Relaxed structures from a DFT study of randomly placed interstitial C atoms in Co (P63/mmc); 12.0 per 100 lattice sites, begun with parallel moments

They can include metastable forms, forms that only their symmetry keeps from distorting, and reference structures, such as a clean host or a free molecule. Many lattices were held, and may come from another functional. Learned potentials proposed many of the starting structures, and made any amorphous part.

A periodic cell (23 C and 192 Co atoms, net moment 256.7 μB), relaxed in PBEsol with the lattice free:
215
Lattice="11.2834 2.1703 4.0826 5.0089 -0.0203 -12.2203 -2.516 13.0349 0.0168" pbc="T T T"
Co 4.913 1.348 -11.165
Co 7.615 1.323 -11.177
Co 6.191 3.511 -11.188
Co 4.902 5.843 -11.177
Co 3.721 8.008 -11.199
Co 6.22 8.067 -11.207
Co 4.997 10.131 -11.223
Co 3.726 12.244 -11.202
C 7.524 4.219 -10.165
C 8.845 6.548 -10.166
Co 6.158 0.721 -9.222
Co 10.063 2.846 -9.172
Co 12.534 2.892 -9.211
Co 3.677 5.025 -9.196
Co 11.323 5.041 -9.165
Co 2.518 7.228 -9.184
Co 4.937 7.292 -9.212
Co 3.722 9.427 -9.187
Co 6.223 9.369 -9.206
Co 2.456 11.572 -9.151
Co 4.939 11.566 -9.221
Co 7.572 11.598 -9.222
Co 6.35 13.774 -9.193
Co 8.769 13.769 -9.171
Co 3.726 0.699 -9.142
Co 4.95 2.821 -9.14
Co 7.537 2.759 -9.102
Co 6.175 4.958 -9.14
Co 8.865 4.997 -9.121
Co 10.098 7.281 -9.077
Co 7.537 7.355 -9.136
Co 11.301 9.334 -9.093
Co 8.769 9.411 -9.134
Co 9.96 11.623 -9.103
C 6.254 6.506 -8.16
C 6.284 10.83 -8.132
C 4.963 13.108 -8.146
Co 3.698 3.525 -7.202
Co 11.333 3.579 -7.199
Co 2.447 5.753 -7.231
Co 3.716 8.072 -7.175
Co 12.617 10.091 -7.158
Co 8.703 12.319 -7.153
Co 11.317 12.33 -7.153
Co 10.019 14.555 -7.2
Co 4.957 1.399 -7.13
Co 10.038 1.44 -7.146
Co 6.321 3.486 -7.14
Co 8.733 3.537 -7.132
Co 13.756 3.594 -7.115
Co 4.948 5.753 -7.128
Co 7.575 5.762 -7.082
Co 10.049 5.84 -7.127
Co 12.547 5.776 -7.13
Co 11.288 7.916 -7.088
Co 8.784 7.966 -7.093
Co 13.737 7.958 -7.11
Co 4.946 10.092 -7.069
Co 7.567 10.089 -7.064
Co 9.98 10.063 -7.148
Co 2.5 10.153 -7.092
Co 1.231 12.303 -7.087
Co 3.656 12.29 -7.079
Co 6.28 12.339 -7.065
Co 13.801 12.321 -7.081
Co 12.515 14.475 -7.094
Co 7.529 1.478 -7.006
Co 14.928 5.736 -7.049
Co 6.273 8.004 -7.037
C 5.025 4.224 -6.097
C 10.044 4.31 -6.105
C 3.714 6.593 -6.086
C 11.331 10.786 -6.082
C 9.981 13.121 -6.087
Co 3.754 0.695 -5.097
Co 6.192 0.732 -5.108
Co 2.528 2.815 -5.11
Co 12.553 2.887 -5.064
Co 1.33 4.98 -5.103
Co 6.334 5.04 -5.053
Co 13.767 5.007 -5.087
Co 8.722 5.066 -5.061
Co 11.373 5.057 -5.073
Co 7.504 7.228 -5.081
Co 10.002 7.228 -5.124
Co 12.525 7.177 -5.135
Co 8.746 9.322 -5.098
Co 11.305 9.271 -5.063
Co 3.728 9.446 -5.055
Co 6.235 9.41 -5.06
Co 4.988 11.519 -5.094
Co 0.002 11.59 -5.089
Co 2.455 11.578 -5.076
Co 7.461 11.602 -5.075
Co 6.323 13.796 -5.071
Co 5.002 2.779 -4.996
Co 10.024 2.833 -5.001
Co 7.522 2.889 -5.021
Co 3.717 5.012 -5.034
Co 2.439 7.316 -4.984
Co 5.034 7.309 -5.015
Co 1.251 9.48 -5.048
Co 10.069 11.611 -5.029
Co 12.616 11.612 -5.021
Co 8.708 13.833 -4.986
Co 11.319 13.815 -4.99
C 8.76 10.839 -4.016
C 5 13.034 -4.039
Co 11.251 7.843 -3.162
Co 2.569 1.42 -3.107
Co 11.302 3.563 -3.061
Co 13.783 3.573 -3.054
Co 4.948 5.727 -3.081
Co 7.518 5.709 -3.07
Co 10.085 5.701 -3.128
Co 12.556 5.71 -3.075
Co 3.733 8.008 -3.069
Co 6.238 8.041 -3.066
Co 8.782 7.996 -3.109
Co 4.991 10.116 -3.055
Co 2.469 10.151 -3.056
Co 12.5 10.212 -3.074
Co 1.233 12.295 -3.062
Co 4.998 1.412 -3.02
Co 7.524 1.497 -2.977
Co 1.381 3.535 -3.027
Co 3.786 3.576 -3.036
Co 6.281 3.564 -3.024
Co 8.777 3.57 -3.023
Co 2.54 5.794 -3.029
Co 1.256 8.026 -2.995
Co 7.414 10.119 -2.993
Co 10.066 10.1 -2.969
Co -0.008 10.159 -3.037
Co 3.678 12.272 -3.008
Co 6.313 12.304 -2.974
Co 11.32 12.343 -2.976
Co 7.528 14.487 -2.964
Co 10.016 14.475 -2.997
Co 8.77 12.368 -2.934
C 6.195 6.501 -2.018
C 8.846 6.486 -2.032
C 12.391 8.688 -2.019
Co 1.379 0.617 -1.081
Co -0.036 2.852 -1.074
Co 2.631 2.858 -1.067
Co 1.316 5.044 -1.072
Co 11.338 4.957 -1.096
Co 2.564 7.28 -1.108
Co 3.734 9.389 -1.11
Co 2.423 11.62 -1.055
Co 3.822 0.696 -1.048
Co 5.067 2.854 -1.033
Co 7.544 2.88 -0.989
Co 10.029 2.881 -1.033
Co 12.551 2.867 -1.043
Co 3.792 5.004 -1.046
Co 6.281 4.957 -0.974
Co 8.787 4.964 -0.961
Co -0.071 7.343 -1.021
Co 4.948 7.31 -0.972
Co 10.066 7.288 -0.974
Co 1.22 9.447 -1.037
Co 6.268 9.42 -1.001
Co -1.264 9.471 -0.975
Co 8.691 9.51 -1.037
Co 0.018 11.561 -1.013
Co 5.087 11.621 -1.046
Co 7.522 11.618 -0.97
Co 10.02 11.666 -0.979
Co 3.77 13.778 -0.999
Co 6.267 13.773 -1.009
Co 8.761 13.768 -0.986
Co 7.502 7.259 -0.944
Co 11.269 9.591 -0.912
C 1.288 2.047 -0.014
C -0.099 4.348 -0.014
C 1.28 6.575 -0.005
C 3.749 10.89 -0.015
C 11.315 6.409 0.055
C 9.944 8.787 0.094
Co 11.289 3.638 0.922
Co 5.054 1.441 0.989
Co 7.526 1.456 1.026
Co 3.865 3.546 0.956
Co 6.282 3.593 1.033
Co 8.749 3.608 1.027
Co 2.584 5.754 0.991
Co 5.116 5.76 0.979
Co 3.767 8.051 0.989
Co 5.012 10.069 1.034
Co 7.545 10.132 1.012
Co 1.239 12.314 1.004
Co 8.787 12.33 1.031
Co 3.748 12.407 1.037
Co 6.285 12.397 1.002
Co 10.069 14.431 0.95
Co 7.437 14.471 0.967
Co 9.953 5.711 1.082
Co 7.53 5.766 1.066
Co 6.277 7.952 1.055
Co 8.654 7.961 1.129
Co 11.324 7.989 1.094
Co 2.455 10.12 1.054
Co 9.989 10.273 1.146
C 11.26 2.166 2.013
C 6.272 10.897 2.086
Co 9.888 7.254 3.034
Co 9.937 2.901 3.09
Co 8.732 5.03 3.074
Co 7.491 7.232 3.106
Co 8.794 9.417 3.103
Co 7.609 11.636 3.108
Co 8.764 13.717 3.13
Co 6.247 13.792 3.06

A periodic cell (23 C and 192 Co atoms, net moment 256.4 μB), relaxed in PBEsol with the lattice free:
215
Lattice="1.2509 -2.1788 12.22 -11.2912 -6.5076 0.0085 6.2764 -10.8469 -4.0672" pbc="T T T"
Co -1.245 -13.726 -3.069
Co 1.274 -13.693 -3.111
Co -5.015 -15.928 -2.999
Co -2.444 -15.919 -2.982
Co -3.724 -13.624 -3.009
Co 5.101 -11.656 -3.034
Co -0.075 -11.64 -3.009
Co 2.497 -11.618 -2.977
Co 3.73 -9.369 -2.966
C -0.038 -8.659 -2.015
Co -2.435 -14.401 -1.059
Co 3.825 -12.328 -1.065
Co 3.646 -7.859 -1.051
Co 1.24 -3.616 -1.054
Co -3.731 -16.743 -1.039
Co -5.039 -14.384 -1.047
Co -0.059 -14.403 -0.989
Co -3.809 -12.252 -0.999
Co -1.287 -12.342 -1.037
Co 1.203 -12.266 -0.995
Co -6.282 -12.244 -1.013
Co 0.061 -10.155 -0.967
Co 4.986 -10.224 -1.033
Co -7.556 -10.13 -1.024
Co -2.592 -10.11 -1.026
Co 2.488 -10.122 -0.95
Co -6.303 -7.997 -0.953
Co -1.321 -7.86 -0.964
Co -2.489 -5.784 -1.023
Co 2.489 -5.761 -1.043
Co -0.006 -5.75 -1.031
Co -5.041 -10.201 -0.9
Co -3.701 -7.932 -0.942
Co 1.273 -7.892 -0.932
C -3.699 -15.186 -0.011
C 2.531 -13.004 0.049
C -1.292 -10.85 0.04
C 4.899 -8.664 -0.022
C -8.739 -6.63 0.014
Co -3.692 -5.089 0.937
Co 1.207 -5.072 0.926
Co -5.051 -15.874 1.022
Co 4.953 -11.659 0.972
Co -7.479 -11.582 0.963
Co -8.775 -9.371 0.958
Co -4.996 -7.279 1.025
Co -2.515 -7.221 1.045
Co -0.024 -7.211 1.024
Co 2.449 -7.202 1.017
Co -6.297 -5.082 0.971
Co -1.247 -5.066 0.982
Co -2.463 -2.926 0.979
Co -0.015 -2.91 0.979
Co -2.377 -15.838 1.054
Co 1.227 -13.754 1.121
Co -1.197 -13.706 1.054
Co -6.329 -13.644 1.063
Co -3.733 -13.649 1.065
Co -5.028 -11.592 1.078
Co -2.588 -11.584 1.115
Co 0.018 -11.572 1.145
Co 2.477 -11.504 1.119
Co -6.256 -9.428 1.055
Co -3.785 -9.408 1.079
Co 1.244 -9.366 1.074
Co 3.62 -9.399 1.065
Co -1.278 -9.32 1.075
Co -10.086 -7.329 1.064
Co -7.449 -7.285 1.134
C 6.191 -10.887 2.05
C -8.779 -10.847 2.04
C -5.014 -4.329 2.033
Co -2.436 -14.375 3.02
Co -6.203 -8.065 3.04
Co -3.735 -8.016 3.044
Co -1.264 -8.034 3.033
Co 1.265 -7.977 3.042
Co 3.665 -7.91 2.988
Co -4.897 -5.855 3.042
Co -7.544 -5.775 3.049
Co -2.501 -5.778 2.989
Co 0.057 -5.77 2.979
Co -1.208 -3.617 2.998
Co -3.744 -16.719 3.119
Co -1.118 -16.622 3.139
Co 0.008 -14.455 3.079
Co 2.536 -14.465 3.051
Co -5.032 -14.376 3.066
Co 6.226 -12.403 3.124
Co -6.252 -12.265 3.091
Co -3.773 -12.263 3.104
Co -1.269 -12.279 3.08
Co 1.242 -12.291 3.101
Co 3.719 -12.338 3.1
Co -5.004 -10.154 3.081
Co 4.843 -10.194 3.082
Co -7.46 -10.118 3.123
Co -2.509 -10.137 3.085
Co -0.022 -10.103 3.073
Co 2.415 -10.129 3.098
Co -8.787 -7.999 3.052
Co 2.512 -5.831 3.099
Co -3.66 -3.671 3.072
Co 1.206 -3.575 3.079
Co -0.004 -1.492 3.055
C -3.694 -15.163 4.103
C 4.912 -8.649 4.096
C -6.234 -6.524 4.091
C -1.226 -6.495 4.078
Co 1.324 -13.77 5.027
Co 2.523 -11.552 5.047
Co -0.032 -11.497 5.026
Co -3.761 -18.14 5.078
Co -5.048 -15.934 5.143
Co 0.031 -15.897 5.101
Co -1.299 -13.758 5.05
Co 3.776 -13.769 5.074
Co -7.49 -11.574 5.114
Co -5.019 -11.589 5.11
Co -2.546 -11.56 5.097
Co 5.005 -11.61 5.075
Co -8.782 -9.452 5.108
Co -6.243 -9.474 5.125
Co -3.761 -9.44 5.074
Co -1.278 -9.439 5.116
Co 1.228 -9.443 5.098
Co -7.499 -7.395 5.077
Co 0.01 -7.355 5.103
Co -10.02 -7.336 5.061
Co -4.939 -7.313 5.145
Co -2.536 -7.298 5.123
Co 2.538 -7.271 5.079
Co -3.721 -5.083 5.127
Co -6.214 -4.974 5.126
Co -1.238 -4.978 5.116
Co 1.285 -4.991 5.069
Co 0.003 -2.931 5.094
Co -2.409 -15.922 5.156
Co -6.307 -13.661 5.19
Co -3.738 -13.66 5.187
Co 3.643 -9.429 5.163
Co -2.431 -2.934 5.177
C 0.012 -13.021 6.086
C -8.681 -6.534 6.132
C 1.258 -6.484 6.131
Co 3.744 -12.269 7.027
Co 6.298 -12.317 7.032
Co -3.75 -16.561 7.101
Co -1.163 -16.575 7.087
Co 2.533 -14.548 7.082
Co -6.282 -12.279 7.147
Co -3.774 -12.282 7.141
Co -1.328 -12.26 7.113
Co 1.25 -12.155 7.092
Co -7.53 -10.159 7.109
Co -5.015 -10.158 7.103
Co -2.501 -10.14 7.091
Co -0.029 -10.078 7.133
Co 2.488 -10.075 7.138
Co 4.912 -10.057 7.107
Co -3.75 -8.058 7.078
Co -6.267 -8.017 7.114
Co -1.256 -8 7.146
Co -5.036 -5.733 7.073
Co -2.425 -5.749 7.083
Co 1.25 -3.614 7.141
Co -0.021 -14.517 7.168
Co -5.033 -14.394 7.169
Co -2.525 -14.416 7.166
Co -8.752 -8.073 7.2
Co 1.259 -8.014 7.186
Co 3.765 -7.93 7.167
Co -0.045 -5.764 7.215
Co 2.57 -5.752 7.191
Co -1.245 -3.636 7.165
C 6.222 -10.778 8.141
C -3.717 -6.53 8.114
C -2.449 -17.31 8.156
C 5.037 -13.075 8.153
C 2.43 -13.031 8.156
Co -7.522 -11.598 9.143
Co -5.074 -11.637 9.119
Co -2.461 -11.616 9.095
Co -0.092 -11.569 9.125
Co -8.799 -9.462 9.143
Co -6.351 -9.439 9.076
Co -3.706 -9.436 9.103
Co -1.258 -9.377 9.142
Co -7.548 -7.24 9.144
Co -5.096 -7.181 9.12
Co 0.014 -2.936 9.143
Co -5.076 -15.788 9.211
Co -6.293 -13.716 9.18
Co -3.778 -13.748 9.171
Co -1.275 -13.73 9.173
Co 2.567 -11.503 9.178
Co 1.248 -9.317 9.153
Co 3.733 -9.334 9.155
Co -2.413 -7.248 9.201
Co 0 -7.242 9.182
Co 2.508 -7.224 9.177
Co -1.228 -5.066 9.17
Co 1.25 -5.071 9.173
Co -3.739 -5.007 9.173
C -3.735 -10.941 10.209
C -5.031 -8.677 10.157
Co -7.58 -10.235 11.098
Co -8.803 -8.013 11.127
Co -1.223 -3.704 11.13
Co -6.282 -7.896 11.194
Co -3.706 -7.913 11.233
Co -2.476 -5.788 11.188
Co 0.001 -5.81 11.19
Co -5.01 -5.749 11.204
Co 1.245 -3.672 11.152

A periodic cell (23 C and 192 Co atoms, net moment 256.3 μB), relaxed in PBEsol with the lattice free:
215
Lattice="-5.0102 8.6821 8.1563 -5.015 -8.6803 8.1514 10.0303 0.005 8.1569" pbc="T T T"
Co -0.011 -1.45 2.991
Co 1.278 0.641 3.041
Co -1.3 0.65 3.068
C -2.519 4.376 4.125
Co 0.001 -2.966 5.028
Co -2.639 -2.82 5.02
Co -1.367 -0.686 5.046
Co 1.234 -0.708 5.081
Co 3.857 -0.676 5.086
Co -2.57 1.442 5.117
Co 2.506 1.496 5.057
Co -0.061 1.568 5.051
Co -1.215 3.613 5.215
C -1.352 -2.233 6.125
C -0.085 0.121 6.129
C 1.294 -2.273 6.158
C 2.55 0.023 6.173
Co -3.787 -3.566 7.1
Co -3.785 0.671 7.08
Co -2.459 2.949 7.134
Co -2.443 -5.761 7.176
Co 1.292 -3.755 7.21
Co -1.28 -3.715 7.202
Co 2.604 -1.505 7.235
Co 5.027 -1.479 7.176
Co -2.605 -1.413 7.216
Co -0.044 -1.445 7.204
Co 6.216 0.735 7.2
Co 1.227 0.839 7.243
Co -0.003 2.93 7.242
Co -3.773 5.107 7.161
Co -1.269 5.063 7.214
Co 3.819 0.724 7.303
Co -1.32 0.812 7.251
Co 2.479 2.964 7.279
C -3.755 2.162 8.171
Co -2.41 -7.307 9.096
Co -3.702 -4.971 9.082
Co -0.044 -2.961 9.14
Co 2.583 -2.985 9.144
Co -4.95 -2.896 9.078
Co 4.979 -2.882 9.137
Co -4.974 5.812 9.147
Co -5.03 -7.292 9.151
Co 1.282 -5.153 9.162
Co -1.179 -5.084 9.162
Co -2.498 -2.872 9.159
Co -3.737 -0.713 9.195
Co -1.285 -0.673 9.225
Co 3.829 -0.709 9.229
Co 6.253 -0.723 9.177
Co 8.771 -0.742 9.155
Co 1.279 -0.603 9.194
Co -5.074 1.394 9.19
Co 7.426 1.402 9.161
Co -0.017 1.487 9.246
Co -1.224 3.624 9.212
Co -3.738 3.7 9.201
Co -2.5 5.757 9.215
Co 0.011 5.768 9.208
Co -3.78 7.921 9.168
Co -2.473 1.447 9.303
Co 2.507 1.498 9.264
Co 5.023 1.473 9.269
Co 1.244 3.618 9.262
Co 3.753 3.64 9.271
C -3.677 -6.509 10.151
C 1.256 -2.169 10.162
C 8.707 2.208 10.201
Co 0.07 -5.817 11.128
Co 2.534 -5.813 11.133
Co -1.209 -3.594 11.119
Co 6.184 -3.593 11.078
Co -3.763 -3.548 11.126
Co -6.28 0.639 11.108
Co -6.211 5.129 11.099
Co -2.56 7.245 11.12
Co 0.083 7.243 11.124
Co -1.197 -7.968 11.174
Co -2.35 -5.816 11.152
Co -4.984 -5.727 11.202
Co 1.286 -3.717 11.18
Co -6.212 -3.612 11.207
Co 3.799 -3.649 11.175
Co 2.617 -1.487 11.187
Co 5.052 -1.461 11.178
Co -4.928 -1.429 11.209
Co -2.488 -1.383 11.181
Co -0.057 -1.405 11.217
Co 7.502 -1.399 11.155
Co -3.726 0.717 11.215
Co 6.229 0.7 11.234
Co -1.241 0.757 11.246
Co 1.199 0.816 11.209
Co 3.817 0.765 11.197
Co -4.897 2.903 11.171
Co 2.498 2.941 11.239
Co 4.965 2.905 11.245
Co -3.773 5.043 11.177
Co -1.216 4.983 11.153
Co 1.284 5.048 11.227
Co 3.748 5.078 11.235
Co -2.472 2.909 11.255
Co 0.002 2.902 11.256
Co 7.391 2.86 11.266
C -2.53 -4.358 12.237
C 2.499 0.01 12.244
C -6.194 2.088 12.194
C -1.245 6.515 12.195
Co 2.513 -7.194 13.128
Co 1.253 -5.098 13.14
Co 3.764 -5.078 13.135
Co 0.053 -7.196 13.15
Co -1.13 -5.007 13.24
Co 6.149 -4.97 13.201
Co 0.102 -2.878 13.173
Co -2.487 -2.827 13.235
Co 2.514 -2.839 13.205
Co 4.989 -2.826 13.21
Co -6.206 -0.798 13.175
Co 6.215 -0.686 13.213
Co -3.756 -0.645 13.221
Co -1.214 -0.635 13.222
Co -7.549 1.38 13.219
Co 3.738 3.632 13.234
Co -2.491 5.634 13.22
Co 2.508 5.769 13.23
Co 4.982 5.821 13.247
Co 1.232 7.932 13.178
Co -3.83 -5.091 13.343
Co -5.096 -2.916 13.259
Co 1.224 -0.715 13.332
Co 3.812 -0.728 13.315
Co -4.901 1.429 13.321
Co -2.48 1.436 13.272
Co -0.012 1.47 13.281
Co 2.498 1.542 13.28
Co 5.012 1.483 13.255
Co -6.216 3.614 13.254
Co -3.726 3.564 13.263
Co -1.229 3.567 13.271
Co 1.245 3.625 13.252
Co 6.171 3.631 13.332
Co 0.055 5.749 13.268
Co -7.542 -2.838 13.363
C 2.491 -8.663 14.244
C -1.205 -6.452 14.321
C 6.223 -6.451 14.26
C 2.497 -4.341 14.262
C -3.822 -2.161 14.306
C -1.139 -2.166 14.3
C -7.481 -0.122 14.282
Co 1.205 5.099 15.241
Co 3.824 5.099 15.22
Co 3.79 -7.928 15.309
Co 2.479 -5.828 15.348
Co 4.949 -5.737 15.343
Co 3.819 -3.546 15.274
Co 2.499 -1.405 15.292
Co 5.036 -1.424 15.275
Co -8.824 0.676 15.311
Co -6.154 0.702 15.327
Co -3.71 0.734 15.331
Co -1.231 0.739 15.301
Co 1.251 0.737 15.299
Co 3.737 0.741 15.252
Co 2.506 2.833 15.254
Co -4.979 2.86 15.314
Co -2.483 2.855 15.284
Co -0.018 2.862 15.272
Co 4.964 2.913 15.251
Co -1.205 5.01 15.291
Co 2.512 7.2 15.319
Co 5.007 7.212 15.306
Co -3.794 -3.674 15.41
Co -1.221 -3.639 15.436
Co 1.211 -3.606 15.36
Co -7.513 -1.52 15.434
Co -5.046 -1.423 15.416
Co -2.485 -1.404 15.389
Co 0.08 -1.403 15.409
Co 0.044 -5.759 15.452
C 2.518 4.356 16.295
Co 3.757 -0.662 17.196
Co 3.707 -4.976 17.268
Co 2.42 -2.893 17.274
Co -3.733 -0.715 17.348
Co 1.229 -0.688 17.341
Co -4.974 1.416 17.324
Co -2.48 1.429 17.311
Co -0.013 1.43 17.3
Co 2.491 1.405 17.274
Co -1.244 3.588 17.288
Co 1.172 3.572 17.292
Co 3.818 3.603 17.348
Co 2.506 5.87 17.349
Co 1.206 -5.023 17.388
Co -2.515 -2.905 17.387
Co -0.018 -2.882 17.381
Co -6.243 -0.733 17.368
Co -1.247 -0.719 17.362
C 3.756 -2.122 18.306
Co -0.023 -1.45 19.336
Co -3.732 0.71 19.304
Co -1.251 0.708 19.294
Co 1.209 0.702 19.301
Co 2.465 2.83 19.255
Co -0.028 2.866 19.277
Co 1.15 -3.585 19.365
Co -2.496 -1.458 19.366
Co 2.422 -1.397 19.362
C 2.501 4.372 20.302
Co 1.183 -0.785 21.344
Co -1.207 -0.743 21.333
Co -0.056 1.461 21.279

A periodic cell (192 Co atoms, net moment 300.3 μB), relaxed in PBEsol with the lattice free:
192
Lattice="11.0401 2.1246 3.9672 4.9038 0.0013 -11.8942 -2.4532 12.7503 -0.002" pbc="T T T"
Co 4.904 1.418 -10.903
Co 7.357 1.418 -10.903
Co 6.131 3.543 -10.903
Co 4.904 5.668 -10.904
Co 3.677 7.793 -10.904
Co 6.131 7.793 -10.904
Co 4.904 9.918 -10.904
Co 3.678 12.043 -10.905
Co 3.678 0.709 -8.921
Co 6.131 0.709 -8.92
Co 4.904 2.834 -8.921
Co 7.358 2.834 -8.92
Co 9.811 2.834 -8.92
Co 12.264 2.834 -8.919
Co 3.678 4.959 -8.921
Co 6.131 4.959 -8.921
Co 8.584 4.959 -8.92
Co 11.037 4.96 -8.919
Co 2.451 7.084 -8.922
Co 4.904 7.084 -8.921
Co 7.357 7.084 -8.921
Co 9.811 7.085 -8.92
Co 3.678 9.209 -8.922
Co 6.131 9.21 -8.921
Co 8.584 9.209 -8.921
Co 11.037 9.209 -8.92
Co 2.451 11.334 -8.922
Co 4.904 11.334 -8.922
Co 7.358 11.335 -8.921
Co 9.811 11.335 -8.921
Co 6.131 13.46 -8.922
Co 8.584 13.46 -8.921
Co 4.905 1.418 -6.938
Co 7.358 1.418 -6.937
Co 9.811 1.418 -6.937
Co 3.678 3.543 -6.938
Co 6.132 3.543 -6.938
Co 8.585 3.543 -6.937
Co 11.038 3.543 -6.937
Co 13.491 3.543 -6.936
Co 2.452 5.668 -6.939
Co 4.905 5.668 -6.938
Co 7.358 5.668 -6.938
Co 9.811 5.668 -6.937
Co 12.265 5.668 -6.937
Co 14.718 5.668 -6.936
Co 3.678 7.793 -6.939
Co 6.132 7.793 -6.939
Co 8.585 7.793 -6.938
Co 11.038 7.793 -6.937
Co 13.491 7.793 -6.937
Co 2.452 9.918 -6.94
Co 4.905 9.918 -6.939
Co 7.358 9.918 -6.939
Co 9.811 9.918 -6.938
Co 12.264 9.918 -6.937
Co 1.225 12.043 -6.94
Co 3.678 12.043 -6.94
Co 6.132 12.043 -6.939
Co 8.585 12.043 -6.938
Co 11.038 12.043 -6.938
Co 13.491 12.043 -6.937
Co 9.811 14.168 -6.938
Co 12.265 14.168 -6.938
Co 3.679 0.709 -4.956
Co 6.132 0.709 -4.955
Co 2.452 2.834 -4.956
Co 4.905 2.834 -4.955
Co 7.358 2.834 -4.955
Co 9.811 2.834 -4.954
Co 12.264 2.834 -4.954
Co 1.225 4.959 -4.957
Co 3.679 4.959 -4.956
Co 6.132 4.959 -4.955
Co 8.585 4.959 -4.955
Co 11.038 4.959 -4.954
Co 13.491 4.959 -4.954
Co 2.452 7.084 -4.957
Co 4.905 7.084 -4.956
Co 7.358 7.084 -4.956
Co 9.811 7.084 -4.955
Co 12.265 7.084 -4.954
Co 1.225 9.209 -4.957
Co 3.678 9.209 -4.957
Co 6.132 9.209 -4.956
Co 8.585 9.209 -4.956
Co 11.038 9.209 -4.955
Co -0.001 11.334 -4.958
Co 2.452 11.334 -4.957
Co 4.905 11.334 -4.957
Co 7.358 11.334 -4.956
Co 9.811 11.334 -4.956
Co 12.265 11.334 -4.955
Co 6.132 13.459 -4.957
Co 8.585 13.459 -4.956
Co 11.038 13.459 -4.956
Co 2.453 1.417 -2.973
Co 4.906 1.417 -2.973
Co 7.359 1.417 -2.972
Co 1.226 3.542 -2.974
Co 3.679 3.542 -2.973
Co 6.132 3.542 -2.973
Co 8.586 3.542 -2.972
Co 11.039 3.542 -2.972
Co 13.492 3.542 -2.971
Co 2.453 5.667 -2.974
Co 4.906 5.667 -2.973
Co 7.359 5.667 -2.973
Co 9.812 5.667 -2.972
Co 12.265 5.667 -2.971
Co 1.226 7.792 -2.975
Co 3.679 7.792 -2.974
Co 6.132 7.792 -2.973
Co 8.586 7.792 -2.973
Co 11.039 7.792 -2.972
Co 0 9.917 -2.975
Co 2.453 9.917 -2.975
Co 4.906 9.917 -2.974
Co 7.359 9.917 -2.973
Co 9.812 9.917 -2.973
Co 12.265 9.917 -2.972
Co 1.226 12.042 -2.975
Co 3.679 12.043 -2.975
Co 6.132 12.043 -2.974
Co 8.586 12.043 -2.973
Co 11.039 12.042 -2.973
Co 7.359 14.168 -2.974
Co 9.812 14.167 -2.973
Co 1.226 0.708 -0.991
Co 3.68 0.708 -0.991
Co 0 2.833 -0.991
Co 2.453 2.833 -0.991
Co 4.906 2.833 -0.99
Co 7.359 2.834 -0.99
Co 9.812 2.833 -0.989
Co 12.265 2.833 -0.989
Co 1.226 4.958 -0.992
Co 3.679 4.959 -0.991
Co 6.133 4.959 -0.99
Co 8.586 4.959 -0.99
Co 11.039 4.958 -0.989
Co 0 7.083 -0.992
Co 2.453 7.083 -0.992
Co 4.906 7.084 -0.991
Co 7.359 7.084 -0.99
Co 9.812 7.084 -0.99
Co -1.227 9.208 -0.993
Co 1.226 9.209 -0.992
Co 3.679 9.209 -0.992
Co 6.133 9.209 -0.991
Co 8.586 9.208 -0.99
Co 11.039 9.208 -0.99
Co 0 11.334 -0.993
Co 2.453 11.334 -0.992
Co 4.906 11.334 -0.992
Co 7.359 11.334 -0.991
Co 9.812 11.334 -0.991
Co 3.68 13.459 -0.992
Co 6.133 13.459 -0.991
Co 8.586 13.459 -0.991
Co 4.907 1.417 0.992
Co 7.36 1.417 0.993
Co 3.68 3.542 0.992
Co 6.133 3.542 0.992
Co 8.587 3.542 0.993
Co 11.04 3.542 0.993
Co 2.454 5.667 0.991
Co 4.907 5.667 0.992
Co 7.36 5.667 0.992
Co 9.813 5.667 0.993
Co 3.68 7.792 0.991
Co 6.133 7.792 0.992
Co 8.586 7.792 0.992
Co 11.04 7.792 0.993
Co 2.454 9.917 0.991
Co 4.907 9.917 0.991
Co 7.36 9.917 0.992
Co 9.813 9.917 0.992
Co 1.227 12.042 0.99
Co 3.68 12.042 0.991
Co 6.133 12.042 0.991
Co 8.587 12.042 0.992
Co 7.36 14.167 0.991
Co 9.813 14.167 0.992
Co 9.813 2.833 2.976
Co 8.587 4.958 2.975
Co 7.36 7.083 2.975
Co 9.813 7.083 2.975
Co 8.587 9.208 2.975
Co 7.36 11.333 2.974
Co 6.133 13.458 2.974
Co 8.587 13.458 2.974
